Relaxed structures: Si0.65625Ge0.34375/Ge on Si0.65625Ge0.34375(001)

Each layer is strained to the substrate's lattice, and an alloy is one quasirandom cell.

Bulk Ge, strained in its (001) plane (Ge4), relaxed in r2SCAN+rVV10:
{"group": "I4_1/amd", "origin": 2, "cell": {"a": 3.894, "c": 5.756}, "sites": [["Ge", "4a", 0, 0.25, 0.875]]}

A superlattice of the two layers (Ge67Si29), relaxed in r2SCAN:
96
Lattice="7.7881 0 0 0 7.7881 0 0 0 33.7537" pbc="T T T"
Si 0.031 0.005 0.696
Ge 3.918 3.899 0.685
Ge 7.766 3.892 0.698
Si 3.865 7.787 0.672
Ge 5.83 7.784 2.029
Si 1.96 0.02 2.053
Ge 1.954 3.876 2.106
Si 5.836 3.9 2.086
Si 1.98 1.911 3.451
Ge 5.808 1.961 3.459
Ge 5.833 5.83 3.483
Ge 1.955 5.882 3.483
Ge 0.032 1.916 4.827
Si 3.864 1.941 4.854
Si 3.894 5.846 4.884
Si 0 5.871 4.85
Si 3.89 0.007 6.209
Ge 0.011 3.917 6.219
Si 3.882 3.887 6.209
Si 0.003 7.766 6.219
Si 5.841 0.021 7.533
Si 1.971 3.901 7.591
Si 5.817 3.874 7.565
Si 1.946 7.781 7.56
Si 1.926 1.94 8.897
Si 5.862 1.933 8.895
Si 1.953 5.848 8.925
Ge 5.834 5.857 8.925
Si 0.001 1.922 10.253
Ge 3.894 1.915 10.261
Si 0.029 5.865 10.282
Si 3.864 5.872 10.289
Si 0.033 0.007 11.63
Ge 7.771 3.886 11.633
Ge 3.911 3.917 11.652
Si 3.862 7.767 11.659
Si 1.945 0.021 13.021
Si 5.844 3.902 13.034
Ge 5.845 7.778 12.989
Ge 1.946 3.87 13.068
Si 1.971 1.911 14.42
Ge 5.815 1.963 14.408
Ge 5.848 5.823 14.442
Ge 1.94 5.878 14.444
Ge 0.024 1.939 15.798
Si 3.87 1.938 15.796
Si 0 5.847 15.831
Si 3.894 5.847 15.816
Ge 3.896 0.002 17.195
Ge 0.01 3.913 17.213
Ge 3.883 3.889 17.182
Ge 7.784 7.766 17.228
Ge 5.833 3.891 18.632
Ge 1.954 7.784 18.649
Ge 5.832 0.002 18.653
Ge 1.954 3.897 18.652
Ge 1.949 1.946 20.082
Ge 5.839 1.951 20.082
Ge 1.954 5.841 20.09
Ge 5.833 5.836 20.079
Ge 0 1.948 21.519
Ge 3.894 1.948 21.523
Ge 3.896 5.839 21.529
Ge 7.785 5.84 21.516
Ge 3.895 0.001 22.963
Ge 7.787 -0.001 22.958
Ge 0 3.894 22.958
Ge 3.894 3.892 22.964
Ge 1.946 0 24.399
Ge 5.842 0.001 24.4
Ge 1.946 3.894 24.398
Ge 5.842 3.893 24.399
Ge 1.946 1.949 25.838
Ge 5.842 1.948 25.838
Ge 1.947 5.839 25.837
Ge 5.841 5.84 25.837
Ge -0.001 1.95 27.276
Ge 3.895 1.95 27.277
Ge 0 5.839 27.276
Ge 3.894 5.838 27.276
Ge 0.002 0 28.708
Ge 3.892 -0.001 28.71
Ge 3.898 3.895 28.722
Ge 7.784 3.894 28.719
Ge 1.946 0.001 30.148
Ge 5.843 7.787 30.14
Ge 1.945 3.893 30.154
Ge 5.843 3.896 30.171
Ge 1.946 1.946 31.59
Ge 5.843 1.933 31.591
Ge 1.943 5.843 31.586
Ge 5.846 5.857 31.597
Ge 0.001 1.92 33.033
Ge 3.894 1.923 33.027
Ge 0.007 5.87 33.041
Ge 3.888 5.868 33.022
